Relaxed surfaces of Gd2IrO6 (P212121)

Miller indices refer to the conventional cell with roughly a = 5.3 Å, b = 9.1 Å, c = 10.0 Å. A slab's termination, or an adsorbate's site, needn't be the most stable one. Unless it was free, the lattice is the bulk crystal's, which may come from another functional.

A (120) slab with OH added as an adsorbate (Gd32HIr16O97, net moment 5 μB), relaxed in r2SCAN with the first 41 atoms held:
146
Lattice="9.9002 0 0 0 14.039 0 0 0 29.4558" pbc="T T F"
O 0.922 12.517 5.844
O 2.17 4.767 6.445
O 9.751 2.353 7.107
O 2.756 10.414 7.329
Ir 1.494 11.767 7.282
O 0.17 10.313 7.376
O 4.322 3.419 7.452
O 3.351 7.091 7.5
O 7.286 7.207 7.509
O 3.023 13.028 7.473
Ir 3.481 5.171 7.636
O 5.623 13.816 7.591
Gd 3.668 1.087 7.707
O 0.032 6.52 7.677
Gd 1.272 8.412 7.849
Gd 0.313 4.202 7.975
O 6.476 10.126 7.972
Gd 4.78 11.542 8.089
Gd 9.538 0.692 8.358
Gd 5.404 7.912 8.593
O 8.054 4.846 8.712
O 7.485 1.609 8.792
O 0.709 12.42 8.835
O 1.872 1.456 8.91
Gd 6.222 3.561 8.899
O 4.964 5.525 8.886
Ir 8.441 6.764 8.879
Gd 8.366 10.685 8.912
O 7.846 13.013 8.923
O 2.343 4.976 9.07
O 9.195 8.545 9.191
Ir 6.402 0.109 9.306
O 4.952 1.49 9.463
O 4.476 9.774 9.56
O 1.977 8.721 9.903
O 5.194 12.758 9.933
O 0.267 3.201 10.053
O 7.001 7.265 10.078
O 9.611 6.29 10.402
O 0.022 0.498 10.636
Ir 1.462 1.85 10.758
O 4.256 7.463 10.802
O 5.641 3.769 11.038
Gd 3.685 5.197 11.019
Ir 3.415 9.236 11.037
O 7.244 11.08 10.986
O 2.915 3.007 11.058
O 9.803 10.554 11.078
O 6.735 0.45 11.194
O 3.021 11.108 11.216
Gd 1.22 12.507 11.245
O 2.577 0.408 11.297
Gd 0.247 8.249 11.44
Gd 4.596 1.461 11.733
Gd 9.56 4.53 11.828
Gd 5.242 11.725 11.98
Gd 6.248 7.552 12.218
O 1.814 5.482 12.298
O 7.545 5.592 12.309
O 8.08 8.914 12.436
O 4.85 9.48 12.353
Ir 8.424 10.822 12.442
Gd 8.563 0.839 12.54
O 0.681 2.256 12.489
O 7.832 3.01 12.461
O 2.274 8.822 12.492
O 9.165 12.632 12.6
Ir 6.401 4.168 12.827
O 4.99 5.551 12.882
O 4.707 13.645 13.076
O 5.161 2.831 13.447
O 2.014 12.761 13.397
O 0.201 7.14 13.49
O 6.967 11.325 13.55
O 9.671 10.407 13.867
O 0.045 4.446 14.117
Ir 1.445 5.828 14.162
O 4.214 11.416 14.323
Gd 3.6 9.17 14.422
O 7.246 1.131 14.476
O 2.874 6.995 14.512
O 5.597 7.753 14.458
Ir 3.471 13.22 14.505
O 9.82 0.518 14.624
O 3.128 1.085 14.556
O 2.598 4.416 14.692
O 6.737 4.492 14.684
Gd 1.29 2.455 14.773
Gd 0.303 12.313 14.969
Gd 4.598 5.487 15.179
Gd 9.547 8.533 15.196
Gd 5.206 1.735 15.513
O 7.535 9.605 15.592
Gd 6.199 11.549 15.67
O 1.783 9.542 15.773
O 8.026 12.919 15.828
Ir 8.39 0.774 15.949
O 0.677 6.266 15.923
O 7.833 7.01 15.852
O 4.863 13.459 15.879
Gd 8.599 4.825 16.015
O 2.303 12.928 15.972
O 9.175 2.551 16.132
Ir 6.408 8.185 16.162
O 4.993 9.57 16.282
O 4.67 3.692 16.552
O 2.037 2.742 16.912
O 5.171 6.891 16.922
O 6.912 1.239 17.041
O 0.24 11.283 17.015
O 9.445 0.326 17.475
O 9.878 8.521 17.465
Ir 1.425 9.882 17.657
O 4.253 1.423 17.773
O 7.325 5.132 17.934
O 0.006 4.487 17.996
O 6.844 8.613 17.985
O 2.884 10.989 18.045
Gd 3.414 13.311 18.022
Ir 3.5 3.217 18.083
Gd 1.255 6.406 18.089
O 3.123 5.131 18.247
O 2.486 8.372 18.206
O 5.596 11.536 18.345
Gd 0.419 2.228 18.469
Gd 4.569 9.217 18.539
Gd 9.733 12.523 18.836
Gd 5.345 5.762 18.977
O 1.581 13.771 19.043
Gd 6.262 1.644 19.078
Gd 8.609 8.835 19.221
O 8.181 2.859 19.276
O 5.002 3.475 19.28
Ir 8.512 4.802 19.393
O 9.223 6.656 19.415
O 0.601 10.226 19.356
O 2.406 2.711 19.469
O 7.89 11.072 19.517
O 5.185 13.669 19.602
O 7.687 13.583 19.693
Ir 6.418 12.248 19.849
O 4.945 7.647 19.857
O 0.052 4.291 20.641
O 7.174 5.181 20.56
O 5.941 11.676 21.367
H 9.6 4.204 21.533

A (120) slab with OH added as an adsorbate (Gd32HIr16O97, net moment 3 μB), relaxed in r2SCAN with the first 41 atoms held:
146
Lattice="9.9002 0 0 0 14.039 0 0 0 29.4558" pbc="T T F"
O 0.922 12.517 5.844
O 2.17 4.767 6.445
O 9.751 2.353 7.107
O 2.756 10.414 7.329
Ir 1.494 11.767 7.282
O 0.17 10.313 7.376
O 4.322 3.419 7.452
O 3.351 7.091 7.5
O 7.286 7.207 7.509
O 3.023 13.028 7.473
Ir 3.481 5.171 7.636
O 5.623 13.816 7.591
Gd 3.668 1.087 7.707
O 0.032 6.52 7.677
Gd 1.272 8.412 7.849
Gd 0.313 4.202 7.975
O 6.476 10.126 7.972
Gd 4.78 11.542 8.089
Gd 9.538 0.692 8.358
Gd 5.404 7.912 8.593
O 8.054 4.846 8.712
O 7.485 1.609 8.792
O 0.709 12.42 8.835
O 1.872 1.456 8.91
Gd 6.222 3.561 8.899
O 4.964 5.525 8.886
Ir 8.441 6.764 8.879
Gd 8.366 10.685 8.912
O 7.846 13.013 8.923
O 2.343 4.976 9.07
O 9.195 8.545 9.191
Ir 6.402 0.109 9.306
O 4.952 1.49 9.463
O 4.476 9.774 9.56
O 1.977 8.721 9.903
O 5.194 12.758 9.933
O 0.267 3.201 10.053
O 7.001 7.265 10.078
O 9.611 6.29 10.402
O 0.022 0.498 10.636
Ir 1.462 1.85 10.758
O 4.257 7.462 10.801
O 5.641 3.774 11.038
Gd 3.684 5.198 11.022
Ir 3.414 9.234 11.038
O 7.249 11.076 10.98
O 2.914 3.008 11.06
O 9.809 10.551 11.079
O 6.734 0.452 11.193
O 3.02 11.106 11.217
Gd 1.22 12.506 11.249
O 2.577 0.408 11.296
Gd 0.249 8.246 11.444
Gd 4.595 1.461 11.735
Gd 9.562 4.53 11.829
Gd 5.243 11.719 11.973
Gd 6.252 7.553 12.219
O 1.812 5.49 12.3
O 7.549 5.595 12.308
O 8.085 8.912 12.432
O 4.85 9.475 12.354
Ir 8.427 10.821 12.44
Gd 8.561 0.839 12.541
O 0.678 2.257 12.487
O 7.833 3.012 12.459
O 2.276 8.818 12.493
O 9.161 12.632 12.596
Ir 6.403 4.172 12.826
O 4.993 5.557 12.883
O 4.706 13.639 13.065
O 5.164 2.836 13.444
O 2.006 12.763 13.398
O 0.203 7.146 13.502
O 6.964 11.316 13.537
O 9.668 10.41 13.872
O 0.046 4.446 14.119
Ir 1.446 5.829 14.168
O 4.206 11.417 14.32
Gd 3.604 9.17 14.426
O 3.132 1.093 14.534
O 7.245 1.143 14.476
O 2.874 6.998 14.521
O 5.613 7.751 14.468
Ir 3.47 13.226 14.499
O 9.816 0.519 14.622
O 2.601 4.417 14.686
O 6.742 4.498 14.684
Gd 1.287 2.454 14.766
Gd 0.305 12.315 14.979
Gd 4.602 5.496 15.182
Gd 9.555 8.539 15.208
Gd 5.207 1.742 15.508
O 7.537 9.611 15.595
Gd 6.187 11.554 15.655
O 1.792 9.56 15.776
O 8.018 12.915 15.8
Ir 8.383 0.766 15.949
O 0.679 6.259 15.931
O 7.846 7.02 15.876
O 4.862 13.473 15.862
Gd 8.6 4.82 16.024
O 2.308 12.946 15.972
O 9.178 2.542 16.148
Ir 6.416 8.194 16.175
O 4.988 9.558 16.288
O 4.673 3.701 16.549
O 2.037 2.74 16.897
O 5.192 6.89 16.93
O 6.908 1.228 17.047
O 0.27 11.299 17.037
O 9.441 0.292 17.462
O 0.003 8.531 17.474
Ir 1.454 9.887 17.665
O 4.248 1.431 17.756
O 7.331 5.124 17.936
O 0.011 4.473 18.009
O 6.849 8.648 17.999
Gd 3.411 13.339 18.029
Ir 3.492 3.222 18.071
Gd 1.253 6.402 18.097
O 2.914 10.999 18.063
O 3.125 5.135 18.233
O 2.51 8.369 18.195
O 5.672 11.585 18.154
Gd 0.412 2.201 18.447
Gd 4.581 9.215 18.566
Gd 9.766 12.508 18.866
Gd 5.349 5.744 18.973
O 1.567 13.811 19.032
Gd 6.236 1.632 19.088
Gd 8.635 8.83 19.239
O 8.177 2.842 19.284
O 4.99 3.467 19.277
Ir 8.511 4.781 19.4
O 9.218 6.644 19.414
O 0.642 10.221 19.371
O 2.391 2.723 19.452
O 7.918 11.019 19.515
O 5.153 13.671 19.602
Ir 6.457 12.26 19.657
O 7.703 13.597 19.663
O 4.934 7.625 19.853
O 7.162 5.149 20.561
O 0.04 4.296 20.665
O 5.87 11.546 21.117
H 9.585 4.201 21.555

A (120) slab with O added as an adsorbate (Gd32Ir16O97, net moment 6 μB), relaxed in r2SCAN with the first 41 atoms held:
145
Lattice="9.9002 0 0 0 14.039 0 0 0 29.4558" pbc="T T F"
O 0.922 12.517 5.844
O 2.17 4.767 6.445
O 9.751 2.353 7.107
O 2.756 10.414 7.329
Ir 1.494 11.767 7.282
O 0.17 10.313 7.376
O 4.322 3.419 7.452
O 3.351 7.091 7.5
O 7.286 7.207 7.509
O 3.023 13.028 7.473
Ir 3.481 5.171 7.636
O 5.623 13.816 7.591
Gd 3.668 1.087 7.707
O 0.032 6.52 7.677
Gd 1.272 8.412 7.849
Gd 0.313 4.202 7.975
O 6.476 10.126 7.972
Gd 4.78 11.542 8.089
Gd 9.538 0.692 8.358
Gd 5.404 7.912 8.593
O 8.054 4.846 8.712
O 7.485 1.609 8.792
O 0.709 12.42 8.835
O 1.872 1.456 8.91
Gd 6.222 3.561 8.899
O 4.964 5.525 8.886
Ir 8.441 6.764 8.879
Gd 8.366 10.685 8.912
O 7.846 13.013 8.923
O 2.343 4.976 9.07
O 9.195 8.545 9.191
Ir 6.402 0.109 9.306
O 4.952 1.49 9.463
O 4.476 9.774 9.56
O 1.977 8.721 9.903
O 5.194 12.758 9.933
O 0.267 3.201 10.053
O 7.001 7.265 10.078
O 9.611 6.29 10.402
O 0.022 0.498 10.636
Ir 1.462 1.85 10.758
O 4.257 7.466 10.8
O 5.642 3.772 11.035
Gd 3.69 5.201 11.01
Ir 3.413 9.235 11.039
O 7.252 11.067 10.987
O 2.913 3.011 11.062
O 9.814 10.548 11.094
O 6.731 0.456 11.195
O 3.022 11.107 11.221
Gd 1.216 12.503 11.237
O 2.577 0.41 11.3
Gd 0.251 8.246 11.445
Gd 4.593 1.463 11.739
Gd 9.565 4.528 11.814
Gd 5.249 11.713 11.971
Gd 6.255 7.566 12.222
O 1.812 5.512 12.287
O 7.559 5.599 12.305
O 7.835 3.014 12.444
O 4.845 9.476 12.362
Gd 8.559 0.839 12.536
O 0.678 2.26 12.485
O 2.277 8.819 12.497
O 8.096 8.907 12.45
Ir 8.427 10.82 12.453
O 9.156 12.633 12.598
Ir 6.412 4.177 12.812
O 5.007 5.567 12.864
O 4.714 13.63 13.058
O 5.164 2.856 13.448
O 2.01 12.765 13.394
O 0.206 7.153 13.516
O 6.962 11.295 13.548
O 9.654 10.426 13.901
O 0.051 4.444 14.102
Ir 1.455 5.834 14.153
O 4.208 11.417 14.347
Gd 3.598 9.173 14.44
O 3.155 1.103 14.515
O 7.244 1.189 14.486
O 2.88 6.997 14.519
O 5.621 7.76 14.476
Ir 3.472 13.229 14.486
O 9.804 0.534 14.602
O 2.601 4.411 14.66
O 6.762 4.499 14.677
Gd 1.302 2.442 14.757
Gd 0.3 12.337 14.997
Gd 4.608 5.479 15.148
Gd 9.542 8.553 15.221
Gd 5.222 1.767 15.521
O 7.526 9.598 15.665
Gd 6.19 11.536 15.686
O 1.774 9.558 15.779
O 7.984 12.938 15.769
Ir 8.382 0.772 15.947
O 0.688 6.241 15.931
O 7.855 7.002 15.894
O 4.868 13.491 15.867
Gd 8.636 4.814 15.958
O 2.314 12.965 15.959
O 9.194 2.552 16.165
Ir 6.404 8.159 16.206
O 4.971 9.518 16.327
O 4.659 3.717 16.548
O 2.041 2.747 16.889
O 5.199 6.814 16.901
O 0.26 11.317 17.041
O 6.94 1.273 17.091
O 9.495 0.239 17.393
O 9.884 8.534 17.501
Ir 1.431 9.919 17.668
O 4.251 1.459 17.759
O 7.275 5.073 17.893
Gd 3.574 13.297 17.941
Ir 3.48 3.242 18.07
O 9.886 4.51 18.09
Gd 1.268 6.461 18.067
O 6.804 8.541 18.056
O 2.895 11.03 18.05
O 5.582 11.7 18.072
O 3.09 5.163 18.234
O 2.512 8.412 18.191
Gd 0.397 2.153 18.427
Gd 4.565 9.321 18.608
Gd 9.643 12.508 18.937
Gd 5.236 5.815 18.981
O 1.698 13.887 18.986
Gd 6.209 1.621 19.132
O 4.975 3.5 19.273
Ir 8.4 4.883 19.335
Gd 8.602 8.921 19.256
O 2.337 2.817 19.446
O 0.638 10.251 19.382
O 7.917 11.02 19.405
O 8.235 2.967 19.475
O 9.267 6.616 19.528
O 5.09 13.745 19.605
Ir 6.38 12.271 19.659
O 7.637 13.617 19.673
O 0.673 0.307 19.907
O 4.769 7.659 19.855
O 7.093 5.302 20.522
O 5.801 11.418 21.04

A (120) slab with O added as an adsorbate (Gd32Ir16O97, net moment 6 μB), relaxed in r2SCAN with the first 41 atoms held:
145
Lattice="9.9002 0 0 0 14.039 0 0 0 29.4558" pbc="T T F"
O 0.922 12.517 5.844
O 2.17 4.767 6.445
O 9.751 2.353 7.107
O 2.756 10.414 7.329
Ir 1.494 11.767 7.282
O 0.17 10.313 7.376
O 4.322 3.419 7.452
O 3.351 7.091 7.5
O 7.286 7.207 7.509
O 3.023 13.028 7.473
Ir 3.481 5.171 7.636
O 5.623 13.816 7.591
Gd 3.668 1.087 7.707
O 0.032 6.52 7.677
Gd 1.272 8.412 7.849
Gd 0.313 4.202 7.975
O 6.476 10.126 7.972
Gd 4.78 11.542 8.089
Gd 9.538 0.692 8.358
Gd 5.404 7.912 8.593
O 8.054 4.846 8.712
O 7.485 1.609 8.792
O 0.709 12.42 8.835
O 1.872 1.456 8.91
Gd 6.222 3.561 8.899
O 4.964 5.525 8.886
Ir 8.441 6.764 8.879
Gd 8.366 10.685 8.912
O 7.846 13.013 8.923
O 2.343 4.976 9.07
O 9.195 8.545 9.191
Ir 6.402 0.109 9.306
O 4.952 1.49 9.463
O 4.476 9.774 9.56
O 1.977 8.721 9.903
O 5.194 12.758 9.933
O 0.267 3.201 10.053
O 7.001 7.265 10.078
O 9.611 6.29 10.402
O 0.022 0.498 10.636
Ir 1.462 1.85 10.758
O 4.256 7.463 10.8
O 5.641 3.772 11.038
Gd 3.682 5.198 11.022
Ir 3.414 9.234 11.038
O 7.25 11.076 10.98
O 2.914 3.008 11.06
O 9.811 10.551 11.08
O 6.734 0.452 11.194
O 3.02 11.106 11.217
Gd 1.22 12.506 11.248
O 2.577 0.409 11.297
Gd 0.25 8.245 11.444
Gd 4.595 1.463 11.736
Gd 9.562 4.529 11.83
Gd 5.243 11.719 11.972
Gd 6.254 7.554 12.216
O 1.809 5.491 12.302
O 7.55 5.594 12.308
O 8.087 8.912 12.431
O 4.85 9.476 12.353
Ir 8.428 10.82 12.44
Gd 8.561 0.838 12.539
O 0.677 2.257 12.488
O 7.832 3.01 12.46
O 2.277 8.818 12.494
O 9.161 12.631 12.597
Ir 6.405 4.172 12.826
O 4.995 5.559 12.877
O 4.705 13.638 13.065
O 5.158 2.84 13.446
O 2.006 12.765 13.4
O 0.204 7.147 13.506
O 6.964 11.313 13.536
O 9.669 10.411 13.874
O 0.042 4.446 14.124
Ir 1.441 5.825 14.171
O 4.205 11.417 14.324
Gd 3.605 9.167 14.425
O 3.133 1.095 14.536
O 7.242 1.151 14.477
O 2.871 6.997 14.522
O 5.615 7.759 14.461
Ir 3.469 13.228 14.499
O 9.812 0.518 14.62
O 2.6 4.412 14.682
O 6.74 4.495 14.684
Gd 1.285 2.456 14.762
Gd 0.305 12.315 14.981
Gd 4.596 5.491 15.164
Gd 9.562 8.54 15.21
Gd 5.205 1.751 15.515
O 7.541 9.614 15.593
Gd 6.182 11.553 15.654
O 1.798 9.56 15.779
O 8.01 12.915 15.786
Ir 8.379 0.762 15.946
O 0.682 6.25 15.938
O 7.853 7.02 15.858
O 4.862 13.478 15.864
Gd 8.593 4.821 16.047
O 2.307 12.947 15.973
O 9.187 2.535 16.156
Ir 6.425 8.193 16.167
O 4.989 9.548 16.293
O 4.686 3.714 16.563
O 2.038 2.755 16.894
O 5.215 6.867 16.904
O 6.909 1.233 17.05
O 0.273 11.296 17.041
O 9.433 0.273 17.456
O 0.013 8.523 17.478
Ir 1.462 9.887 17.668
O 4.244 1.439 17.76
O 9.879 4.486 18.014
O 7.435 5.107 18.011
O 6.859 8.641 17.992
Gd 3.414 13.346 18.026
Ir 3.489 3.227 18.076
Gd 1.25 6.41 18.109
O 2.92 11.001 18.065
O 5.685 11.58 18.136
O 3.126 5.138 18.233
O 2.523 8.37 18.197
Gd 0.402 2.181 18.429
Gd 4.595 9.21 18.573
Gd 5.377 5.726 18.91
Gd 9.772 12.502 18.874
O 1.564 13.829 19.017
Gd 6.256 1.634 19.099
Gd 8.646 8.816 19.247
O 4.994 3.466 19.283
O 2.373 2.739 19.449
O 8.204 2.804 19.364
O 0.65 10.219 19.373
Ir 8.588 4.764 19.545
O 9.282 6.671 19.504
O 7.923 11.012 19.517
Ir 6.459 12.249 19.646
O 5.162 13.668 19.589
O 7.707 13.585 19.664
O 4.965 7.59 19.823
O 0.048 4.304 20.543
O 7.181 5.178 20.545
O 5.851 11.522 21.091

A (120) slab with O2H added as an adsorbate (Gd32HIr16O98, net moment 3 μB), relaxed in r2SCAN with the first 41 atoms held:
147
Lattice="9.9002 0 0 0 14.039 0 0 0 29.4558" pbc="T T F"
O 0.922 12.517 5.844
O 2.17 4.767 6.445
O 9.751 2.353 7.107
O 2.756 10.414 7.329
Ir 1.494 11.767 7.282
O 0.17 10.313 7.376
O 4.322 3.419 7.452
O 3.351 7.091 7.5
O 7.286 7.207 7.509
O 3.023 13.028 7.473
Ir 3.481 5.171 7.636
O 5.623 13.816 7.591
Gd 3.668 1.087 7.707
O 0.032 6.52 7.677
Gd 1.272 8.412 7.849
Gd 0.313 4.202 7.975
O 6.476 10.126 7.972
Gd 4.78 11.542 8.089
Gd 9.538 0.692 8.358
Gd 5.404 7.912 8.593
O 8.054 4.846 8.712
O 7.485 1.609 8.792
O 0.709 12.42 8.835
O 1.872 1.456 8.91
Gd 6.222 3.561 8.899
O 4.964 5.525 8.886
Ir 8.441 6.764 8.879
Gd 8.366 10.685 8.912
O 7.846 13.013 8.923
O 2.343 4.976 9.07
O 9.195 8.545 9.191
Ir 6.402 0.109 9.306
O 4.952 1.49 9.463
O 4.476 9.774 9.56
O 1.977 8.721 9.903
O 5.194 12.758 9.933
O 0.267 3.201 10.053
O 7.001 7.265 10.078
O 9.611 6.29 10.402
O 0.022 0.498 10.636
Ir 1.462 1.85 10.758
O 4.257 7.462 10.8
O 5.64 3.775 11.04
Gd 3.684 5.198 11.023
Ir 3.414 9.232 11.038
O 7.247 11.069 10.977
O 2.913 3.009 11.061
O 9.81 10.549 11.082
O 6.731 0.454 11.193
O 3.017 11.103 11.219
Gd 1.217 12.504 11.247
O 2.577 0.409 11.297
Gd 0.25 8.243 11.445
Gd 4.595 1.464 11.74
Gd 9.564 4.53 11.829
Gd 5.241 11.715 11.969
Gd 6.254 7.555 12.219
O 1.811 5.496 12.307
O 7.552 5.597 12.304
O 8.091 8.908 12.438
O 4.848 9.474 12.356
Ir 8.425 10.819 12.44
Gd 8.559 0.841 12.533
O 0.677 2.26 12.485
O 7.833 3.015 12.45
O 2.278 8.81 12.494
O 9.154 12.632 12.591
Ir 6.408 4.176 12.826
O 4.997 5.561 12.882
O 4.708 13.633 13.063
O 2.002 12.765 13.398
O 5.163 2.848 13.45
O 0.203 7.144 13.513
O 6.956 11.303 13.531
O 9.664 10.418 13.877
O 0.041 4.44 14.122
Ir 1.44 5.821 14.176
O 4.198 11.417 14.326
Gd 3.603 9.165 14.426
O 3.139 1.098 14.515
O 7.239 1.181 14.47
O 2.862 6.996 14.546
O 5.612 7.749 14.467
Ir 3.467 13.229 14.495
O 9.806 0.527 14.604
O 2.602 4.411 14.681
O 6.761 4.503 14.684
Gd 1.291 2.453 14.757
Gd 0.299 12.325 14.982
Gd 4.604 5.492 15.177
Gd 9.549 8.546 15.205
Gd 5.2 1.752 15.517
O 7.532 9.611 15.595
Gd 6.175 11.548 15.651
O 7.987 12.923 15.734
O 1.794 9.58 15.769
Ir 8.371 0.761 15.93
O 0.668 6.225 15.95
O 7.854 7.017 15.876
O 4.855 13.48 15.865
Gd 8.597 4.807 16.048
O 2.302 12.966 15.97
O 9.2 2.532 16.178
Ir 6.417 8.186 16.175
O 4.982 9.544 16.295
O 4.681 3.708 16.556
O 2.056 2.733 16.882
O 5.216 6.865 16.921
O 6.914 1.23 17.047
O 0.266 11.307 17.039
O 9.431 0.219 17.415
O 0.022 8.542 17.464
Ir 1.464 9.903 17.658
O 4.253 1.448 17.77
O 7.372 5.063 17.949
O 6.849 8.645 17.999
Gd 3.423 13.362 18.019
Ir 3.491 3.238 18.078
O 0.083 4.444 18.144
Gd 1.265 6.433 18.091
O 2.917 11.026 18.063
O 5.692 11.595 18.131
O 3.134 5.148 18.227
O 2.529 8.389 18.185
Gd 0.436 2.101 18.395
Gd 4.594 9.234 18.581
Gd 9.782 12.498 18.882
Gd 5.379 5.741 18.967
O 1.557 13.879 18.996
Gd 6.268 1.651 19.099
Gd 8.643 8.827 19.229
O 8.254 2.804 19.33
O 4.987 3.471 19.288
O 2.356 2.774 19.447
Ir 8.54 4.766 19.438
O 9.23 6.666 19.393
O 0.656 10.227 19.368
O 7.934 11.025 19.512
Ir 6.469 12.264 19.641
O 5.175 13.687 19.581
O 7.722 13.597 19.658
O 4.937 7.623 19.84
O 7.151 5.179 20.58
O 9.674 4.486 21.018
O 5.861 11.538 21.087
H 8.171 5.073 21.948
O 9.11 4.867 22.224

A (120) slab with O2H added as an adsorbate (Gd32HIr16O98, net moment 5.3 μB), relaxed in r2SCAN with the first 41 atoms held:
147
Lattice="9.9002 0 0 0 14.039 0 0 0 29.4558" pbc="T T F"
O 0.922 12.517 5.844
O 2.17 4.767 6.445
O 9.751 2.353 7.107
O 2.756 10.414 7.329
Ir 1.494 11.767 7.282
O 0.17 10.313 7.376
O 4.322 3.419 7.452
O 3.351 7.091 7.5
O 7.286 7.207 7.509
O 3.023 13.028 7.473
Ir 3.481 5.171 7.636
O 5.623 13.816 7.591
Gd 3.668 1.087 7.707
O 0.032 6.52 7.677
Gd 1.272 8.412 7.849
Gd 0.313 4.202 7.975
O 6.476 10.126 7.972
Gd 4.78 11.542 8.089
Gd 9.538 0.692 8.358
Gd 5.404 7.912 8.593
O 8.054 4.846 8.712
O 7.485 1.609 8.792
O 0.709 12.42 8.835
O 1.872 1.456 8.91
Gd 6.222 3.561 8.899
O 4.964 5.525 8.886
Ir 8.441 6.764 8.879
Gd 8.366 10.685 8.912
O 7.846 13.013 8.923
O 2.343 4.976 9.07
O 9.195 8.545 9.191
Ir 6.402 0.109 9.306
O 4.952 1.49 9.463
O 4.476 9.774 9.56
O 1.977 8.721 9.903
O 5.194 12.758 9.933
O 0.267 3.201 10.053
O 7.001 7.265 10.078
O 9.611 6.29 10.402
O 0.022 0.498 10.636
Ir 1.462 1.85 10.758
O 4.256 7.464 10.803
O 5.639 3.772 11.038
Gd 3.68 5.2 11.025
Ir 3.414 9.236 11.038
O 7.245 11.081 10.985
O 2.914 3.007 11.061
O 9.804 10.552 11.08
O 6.733 0.451 11.194
O 3.022 11.109 11.216
Gd 1.217 12.503 11.246
O 2.575 0.408 11.299
Gd 0.248 8.248 11.445
Gd 4.594 1.461 11.734
Gd 9.565 4.534 11.829
Gd 5.244 11.722 11.979
Gd 6.25 7.554 12.219
O 1.812 5.492 12.304
O 7.548 5.595 12.305
O 8.081 8.913 12.43
O 4.848 9.48 12.355
Ir 8.422 10.82 12.445
Gd 8.562 0.84 12.533
O 0.678 2.258 12.486
O 7.834 3.014 12.455
O 2.275 8.825 12.494
O 9.16 12.631 12.6
Ir 6.405 4.172 12.825
O 4.993 5.556 12.883
O 4.712 13.642 13.077
O 5.166 2.832 13.443
O 2.011 12.758 13.397
O 0.204 7.149 13.504
O 6.962 11.312 13.551
O 9.669 10.406 13.871
O 0.05 4.447 14.118
Ir 1.447 5.835 14.176
O 4.21 11.419 14.33
Gd 3.603 9.172 14.427
O 3.132 1.089 14.533
O 7.246 1.154 14.467
O 2.88 7.003 14.514
O 5.611 7.757 14.463
Ir 3.467 13.222 14.501
O 9.817 0.518 14.612
O 2.604 4.421 14.692
O 6.743 4.499 14.679
Gd 1.296 2.46 14.751
Gd 0.3 12.311 14.976
Gd 4.601 5.502 15.178
Gd 9.561 8.538 15.216
Gd 5.214 1.726 15.495
O 7.544 9.615 15.603
Gd 6.19 11.55 15.681
O 1.79 9.566 15.782
O 8.006 12.924 15.779
Ir 8.387 0.769 15.934
O 0.693 6.268 15.935
O 7.851 7.018 15.869
O 4.856 13.469 15.882
Gd 8.615 4.829 16.016
O 2.3 12.945 15.97
O 9.203 2.536 16.146
Ir 6.42 8.191 16.17
O 4.992 9.564 16.288
O 4.695 3.679 16.529
O 2.071 2.734 16.884
O 5.204 6.883 16.918
O 6.921 1.259 17.042
O 0.247 11.299 17.035
O 9.433 0.275 17.445
O 9.898 8.535 17.487
Ir 1.44 9.896 17.669
O 4.251 1.452 17.789
O 7.325 5.069 17.928
Ir 3.523 3.249 18.044
O 0.004 4.481 17.975
O 6.847 8.628 17.995
Gd 3.419 13.343 18.018
O 2.889 11.023 18.065
O 3.18 5.162 18.16
Gd 1.265 6.401 18.154
O 2.505 8.39 18.206
O 5.629 11.57 18.289
Gd 0.435 2.17 18.403
Gd 4.581 9.254 18.553
Gd 9.765 12.53 18.865
Gd 5.375 5.787 18.981
O 1.572 13.881 19.006
Gd 6.287 1.665 19.088
Gd 8.613 8.872 19.23
O 4.998 3.496 19.27
O 8.257 2.852 19.352
Ir 8.527 4.802 19.39
O 9.165 6.661 19.391
O 0.625 10.24 19.374
O 2.35 2.888 19.456
O 7.92 11.085 19.503
O 5.193 13.708 19.575
O 7.71 13.613 19.675
Ir 6.44 12.279 19.801
O 4.945 7.668 19.853
H 1.884 4.264 20.132
O 1.305 5.067 20.346
O 7.157 5.163 20.533
O 0.086 4.39 20.675
O 5.941 11.686 21.309
